Relaxed point defects in MgCdS2 (P-4m2)

Each is one defect in a periodic cell, named by the atoms that it adds and removes. Nearby atoms may have rearranged, and its site needn't be the most stable one. Unless it was free, the lattice is the bulk crystal's, which may come from another functional.

P in place of one S atom (Cd12Mg12PS23, charge +1), relaxed in r2SCAN:
48
Lattice="-4.0869 -8.1737 -5.7432 4.0869 -8.1737 5.7432 -8.1737 4.0869 5.7432" pbc="T T T"
Cd -5.932 -5.945 -3.154
S -6.032 -8.008 -1.539
S -2.242 -12.172 -1.378
S -6.046 -4.084 -1.423
S -1.931 -4.118 -1.377
S -2.038 -8.192 -1.294
Mg -8.034 -8.185 -0.089
Mg -8.114 -4.178 -0.086
Mg -3.982 -4.064 -0.079
Mg -4.119 -8.139 -0.018
Mg -0.042 -8.104 0.078
Mg -0.479 -11.975 0.185
P 0.48 -14.277 0.993
S -8.165 -6.191 1.343
S -4.029 -6.088 1.34
S 0.028 -2.051 1.321
S -4.036 -2.043 1.3
S -0.027 -6.089 1.428
S -7.988 -2.26 1.438
S -4.217 -10.114 1.456
S -0.093 -10.059 1.515
Cd -6.111 -5.657 2.58
Cd -10.229 -6.055 2.844
Cd -2.008 -1.977 2.823
Cd 2.041 -10.241 2.898
Cd 2.031 -6.093 2.914
Cd -10.113 -2.11 2.889
Cd -5.97 -2.091 2.935
Cd -6.257 -10.367 2.97
Cd -2.172 -10.102 2.981
Cd -2.049 -6.072 2.97
S -6.038 -12.483 4.292
S 2.033 -8.172 4.365
S -2.132 -3.981 4.399
S -6.043 -0.055 4.402
S -2.209 -8.103 4.506
S -6.142 -4.136 4.501
S -6.595 -8.946 5.245
Mg -0.03 -8.169 5.694
Mg -4.09 -4.097 5.829
Mg -0.142 -3.978 5.785
Mg -8.099 -0.019 5.756
Mg -4.165 -8.347 5.997
S 0.076 -6.096 6.999
S -4.112 -6.185 7.109
S -4.103 -2 7.12
Cd -1.966 -6.308 8.493
Mg -4.024 -4.227 11.316

P in place of one S atom (Cd12Mg12PS23, charge +3), relaxed in r2SCAN:
48
Lattice="-4.0869 -8.1737 -5.7432 4.0869 -8.1737 5.7432 -8.1737 4.0869 5.7432" pbc="T T T"
Cd -2.083 -10.2 -2.803
Cd -6.611 -6.109 -2.552
Cd -1.767 -6.016 -2.249
S -2.008 -12.234 -1.304
S -6.166 -8.2 -1.319
S -2.055 -8.199 -1.231
S -6.156 -4.055 -1.245
S -2.034 -3.88 -1.181
Mg -8.311 -4.224 -0.1
Mg -4.141 -8.176 0.05
Mg -0.094 -11.83 0.073
Mg -4.099 -4.119 0.092
Mg -0.048 -8.057 0.171
Mg 0.035 -3.93 0.15
S -8.96 -2.116 1.158
S -4.044 -10.234 1.321
S -8.261 -6.171 1.363
S -4.05 -6.168 1.426
S -0.008 -5.998 1.429
S -4.135 -2.065 1.401
S 0.049 -1.826 1.379
S -0.023 -10.025 1.562
Cd -6.159 -10.521 2.59
Cd -6.176 -5.833 2.609
Cd -2.004 -2.032 2.832
Cd -2.135 -10.2 2.95
Cd 2.05 -6.105 2.918
Cd -2.005 -6.13 2.979
Cd -5.709 -2.116 3.286
S -6.025 -12.549 4.069
S -2.063 -4.043 4.396
S -6.171 0.002 4.419
S -6.362 -8.678 4.465
S -2.082 -8.194 4.473
S 2.124 -8.106 4.454
S -6.216 -4.22 4.482
Mg -7.949 -12.27 5.488
Mg -4.175 -8.199 5.648
Mg 0.041 -8.244 5.717
Mg -4.082 -4.196 5.746
Mg 0 -4.074 5.703
Mg -4.115 -0.059 5.792
P -6.884 -9.905 6.179
S -4.185 -6.255 7.03
S 0.084 -6.17 6.98
S -4.189 -2.136 7.031
Cd -2.046 -6.408 8.333
Cd -6.077 -6.018 8.667

P in place of one S atom (Cd12Mg12PS23, atomic moments summing to 0.5 μB), relaxed in r2SCAN:
48
Lattice="-4.0869 -8.1737 -5.7432 4.0869 -8.1737 5.7432 -8.1737 4.0869 5.7432" pbc="T T T"
Cd -2.05 -10.166 -2.857
Cd -6.097 -6.227 -2.839
Cd -2.074 -6.06 -2.84
S -2.056 -12.245 -1.373
S -6.15 -8.22 -1.275
S -2.028 -8.145 -1.33
S -6.131 -4.119 -1.348
S -2.011 -4.043 -1.293
Mg -4.079 -12.277 0.021
Mg -8.189 -8.178 0.049
Mg -4.073 -8.176 0.017
Mg 0.007 -8.176 0.016
Mg -8.169 -4.078 0.021
Mg -4.083 -4.074 0.006
Mg 0.019 -4.069 0.043
S -0.01 -10.261 1.334
S -4.067 -6.119 1.349
P 0.006 -14.26 1.408
S -4.07 -10.228 1.358
S -8.18 -6.119 1.375
S -0.008 -6.129 1.365
S -8.164 -2.044 1.386
S -4.087 -2.041 1.379
S -0.008 -1.994 1.37
Cd 2.026 -10.254 2.85
Cd -6.107 -6.089 2.848
Cd -6.114 -10.225 2.862
Cd -2.039 -10.246 2.885
Cd -2.045 -6.138 2.89
Cd 2.03 -6.123 2.872
Cd -6.127 -2.037 2.899
Cd -2.047 -2.043 2.9
S -6.059 -8.154 4.331
S 1.974 -8.19 4.344
S -6.141 -12.249 4.413
S -2.039 -8.191 4.393
S -6.121 -4.085 4.413
S -2.036 -4.097 4.406
S -6.127 0.007 4.422
Mg 4.011 -8.209 5.64
Mg -8.12 -8.139 5.597
Mg -4.07 -8.189 5.762
Mg -0.017 -8.173 5.772
Mg -4.077 -4.095 5.76
S -4.083 -6.14 7.11
S -0.004 -6.137 7.129
S -4.092 -2.058 7.123
Cd -2.045 -6.136 8.634

P in place of one S atom (Cd12Mg12PS23, charge +2, atomic moments summing to 0.5 μB), relaxed in r2SCAN:
48
Lattice="-4.0869 -8.1737 -5.7432 4.0869 -8.1737 5.7432 -8.1737 4.0869 5.7432" pbc="T T T"
Cd -2.089 -10.093 -2.875
Cd -6.57 -6.133 -2.596
S -2.151 -12.176 -1.398
S -2.085 -8.073 -1.365
S -6.129 -8.207 -1.343
S -6.078 -4.072 -1.34
S -1.976 -4.001 -1.322
Mg -4.143 -12.188 0.009
Mg -0.274 -11.833 -0.025
Mg -4.098 -8.139 0.011
Mg -0.082 -8.041 0.036
Mg -8.153 -4.136 0.002
Mg -4.006 -4.085 -0.005
S 0.006 -1.952 1.335
S -4.119 -10.162 1.39
S -8.202 -6.185 1.367
S -4.037 -6.116 1.375
S -0.034 -6.045 1.403
S -4.08 -2.066 1.358
S -0.066 -10.033 1.456
S -8.024 -2.193 1.463
Cd -6.129 -5.691 2.587
Cd -6.17 -10.454 2.81
Cd -2.032 -2.055 2.827
Cd -2.126 -10.161 2.94
Cd 2.039 -10.179 2.871
Cd 2.002 -6.104 2.895
Cd -10.114 -1.902 2.922
Cd -2.027 -6.098 2.961
Cd -6.007 -2.104 3
S -5.994 -12.492 4.268
S 2.025 -8.148 4.372
S -2.079 -4.036 4.414
S -6.086 -0.042 4.43
S -2.112 -8.151 4.453
S -6.162 -4.168 4.505
S -6.373 -8.898 4.998
Mg -0.004 -8.233 5.717
Mg -4.08 -4.133 5.781
Mg -4.063 -0.081 5.789
Mg -8.124 0.057 5.789
Mg -4.028 -8.313 5.932
P -7.364 -10.099 6.449
S 0.044 -6.138 6.996
S -4.126 -6.198 7.083
S -4.128 -2.097 7.142
Cd -2.032 -6.339 8.482
Mg -4.016 -4.22 11.222

P in place of one S atom (Cd24Mg24PS47, charge -1), relaxed in r2SCAN:
96
Lattice="8.1737 0 -11.4865 4.0869 12.2606 -5.7432 8.1737 4.0869 11.4865" pbc="T T T"
Cd 10.233 10.269 -14.356
S 10.221 8.196 -12.856
S 10.193 12.276 -12.814
S 14.321 12.269 -12.82
Mg 12.255 8.173 -11.49
Mg 12.259 12.265 -11.509
P 8.17 2.046 -10.216
S 12.245 6.131 -10.133
S 8.167 6.184 -10.145
S 8.179 10.224 -10.142
S 12.257 10.219 -10.135
S 16.339 14.294 -10.144
Cd 6.247 2.044 -8.696
Cd 10.093 2.052 -8.693
Cd 6.143 6.081 -8.61
Cd 10.191 6.098 -8.61
Cd 6.139 10.193 -8.627
Cd 10.213 10.217 -8.615
Cd 14.299 10.217 -8.621
S 6.106 4.073 -7.071
S 10.236 4.087 -7.073
S 6.134 8.153 -7.108
S 10.211 8.17 -7.102
S 14.295 8.175 -7.097
S 6.147 12.223 -7.121
S 10.211 12.265 -7.101
S 14.302 12.265 -7.104
Mg 8.171 4.086 -5.764
Mg 12.254 12.274 -5.755
Mg 16.349 12.272 -5.753
Mg 12.261 4.091 -5.738
Mg 8.168 8.174 -5.744
Mg 12.249 8.17 -5.746
Mg 8.163 12.277 -5.733
S 4.065 2.044 -4.371
S 8.166 2.045 -4.391
S 4.09 6.122 -4.398
S 8.171 6.13 -4.39
S 12.267 6.137 -4.382
S 4.085 10.165 -4.402
S 8.161 10.217 -4.391
S 12.237 10.228 -4.413
S 16.34 10.228 -4.406
S 12.269 14.309 -4.393
S 16.354 14.31 -4.396
Cd 6.122 2.05 -2.876
Cd 10.211 2.05 -2.884
Cd 6.126 6.136 -2.873
Cd 10.216 6.131 -2.877
Cd 10.202 10.215 -2.878
Cd 14.284 10.236 -2.901
Cd 18.394 10.242 -2.889
Cd 6.109 10.255 -2.866
Cd 14.314 14.321 -2.88
Cd 2.025 2.044 -2.83
Cd 14.306 6.134 -2.837
S 2.06 4.128 -1.381
S 6.127 4.093 -1.354
S 10.212 4.087 -1.357
S 14.283 4.052 -1.385
S 6.125 8.182 -1.358
S 10.21 8.174 -1.356
S 14.278 8.215 -1.385
S 10.226 12.254 -1.354
S 14.304 12.272 -1.369
Mg 4.076 4.073 0.008
Mg 8.169 4.09 -0.004
Mg 12.265 4.103 0.001
Mg 8.165 8.17 -0.005
Mg 12.262 8.151 0.003
Mg 16.343 8.202 -0.011
Mg 12.269 12.244 -0.006
Mg 8.175 12.25 -0.006
Mg 16.353 12.285 -0.019
S 12.265 10.205 1.349
S 12.261 14.287 1.343
S 4.111 2.046 1.368
S 8.15 6.13 1.353
S 12.227 6.127 1.364
S 8.176 10.207 1.357
Cd 6.13 2.045 2.871
Cd 6.108 6.126 2.871
Cd 10.206 6.129 2.866
Cd 10.225 10.198 2.868
Cd 10.209 14.285 2.852
S 6.135 4.089 4.397
S 10.205 4.091 4.397
S 10.2 8.167 4.399
S 10.217 12.245 4.379
Mg 12.254 4.1 5.749
Mg 12.252 8.161 5.748
Mg 12.266 12.235 5.728
Mg 12.257 16.322 5.737
Mg 8.17 4.086 5.756
Mg 8.162 8.168 5.752
S 8.166 6.128 7.108

One Mg vacancy (Cd12Mg11S24, charge -2), relaxed in r2SCAN:
47
Lattice="-4.0869 -8.1737 -5.7432 4.0869 -8.1737 5.7432 -8.1737 4.0869 5.7432" pbc="T T T"
Cd -2.133 -10.228 -2.926
Cd -6.059 -6.123 -2.946
Cd -2.14 -6.116 -2.93
S -2.035 -12.255 -1.361
S -6.141 -8.165 -1.358
S -2.039 -8.17 -1.369
S -2.03 -4.098 -1.355
S -6.121 -4.09 -1.347
Mg -0.001 -12.311 0.029
Mg -8.177 -8.169 0.003
Mg -4.085 -8.171 -0.029
Mg -0.013 -8.175 -0.009
Mg -8.214 -4.086 -0.041
Mg -4.067 -4.072 -0.011
Mg 0.002 -4.039 0.038
S -0.005 -14.32 1.308
S -4.093 -10.211 1.335
S 0.004 -10.217 1.335
S 0.008 -6.136 1.343
S -0.003 -2.029 1.318
S -8.172 -6.125 1.36
S -4.08 -6.128 1.352
S -8.177 -2.05 1.363
S -4.09 -2.049 1.369
Cd -1.956 -2.036 2.819
Cd -6.133 -10.309 2.922
Cd -2.039 -10.235 2.855
Cd 2.029 -10.146 2.935
Cd 2.037 -6.213 2.941
Cd -6.14 -6.141 2.868
Cd -2.02 -6.13 2.874
Cd -6.136 -2.028 2.869
S -6.14 -12.261 4.426
S -6.126 -8.176 4.377
S -2.061 -8.185 4.388
S 2.044 -8.182 4.427
S -6.124 -4.089 4.392
S -2.051 -4.086 4.4
S -6.13 -0.001 4.389
Mg 0.038 -8.179 5.712
Mg 0.018 -4.105 5.739
Mg -4.101 -8.182 5.756
Mg -4.086 -4.091 5.771
S -4.097 -6.142 7.106
S -0.017 -6.141 7.096
S -4.094 -2.036 7.103
Cd -2.04 -6.046 8.667

P in place of one Cd atom (Cd11Mg12PS24, charge +3), loosely relaxed in r2SCAN:
48
Lattice="-4.0869 -8.1737 -5.7432 4.0869 -8.1737 5.7432 -8.1737 4.0869 5.7432" pbc="T T T"
S -3.772 -6.131 -4.077
P -2.061 -6.119 -2.878
Cd -6.26 -6.086 -2.696
S -2.057 -7.844 -1.711
S -2.074 -4.42 -1.675
S -6.139 -8.213 -1.407
S -1.982 -12.243 -1.307
S -6.206 -3.996 -1.308
Mg -4.067 -12.223 -0.009
Mg -4.167 -8.106 -0.029
Mg -4.198 -4.167 0.018
Mg -8.259 -4.14 0.018
S -4.043 -10.144 1.274
S -0.068 -10.134 1.339
S -4.115 -2.103 1.303
S -0.072 -2.142 1.287
S -8.145 -6.145 1.352
S -4.044 -6.148 1.364
S -0.023 -6.145 1.405
S -8.517 -2.043 1.682
Cd -10.243 -6.353 2.684
Cd -6.109 -10.196 2.772
Cd -2.106 -10.134 2.888
Cd -6.097 -6.173 2.869
Cd 2.062 -6.133 2.905
Cd -2.091 -2.118 2.859
Cd -2.052 -6.166 2.965
Cd -5.972 -2.068 3.003
S -6.119 -12.209 4.359
S -6.121 -8.212 4.385
S -6.12 -4.135 4.389
S -2.028 -4.097 4.412
S -6.111 0.028 4.352
S -2.092 -8.201 4.508
S 2.07 -8.182 4.463
Mg -8.096 -8.061 5.742
Mg -8.116 -4.002 5.734
Mg -8.103 -0.119 5.715
Mg -4.073 -0.024 5.734
Mg -8.099 3.979 5.719
Mg -0.005 -8.175 5.781
Mg -4.16 -8.088 5.772
Mg -4.062 -4.08 5.753
S -4.053 -6.109 7.14
S 0.095 -6.1 7.081
S -4.113 -2.042 7.095
Cd -6.147 -5.911 8.464
Cd -1.961 -6.087 8.587
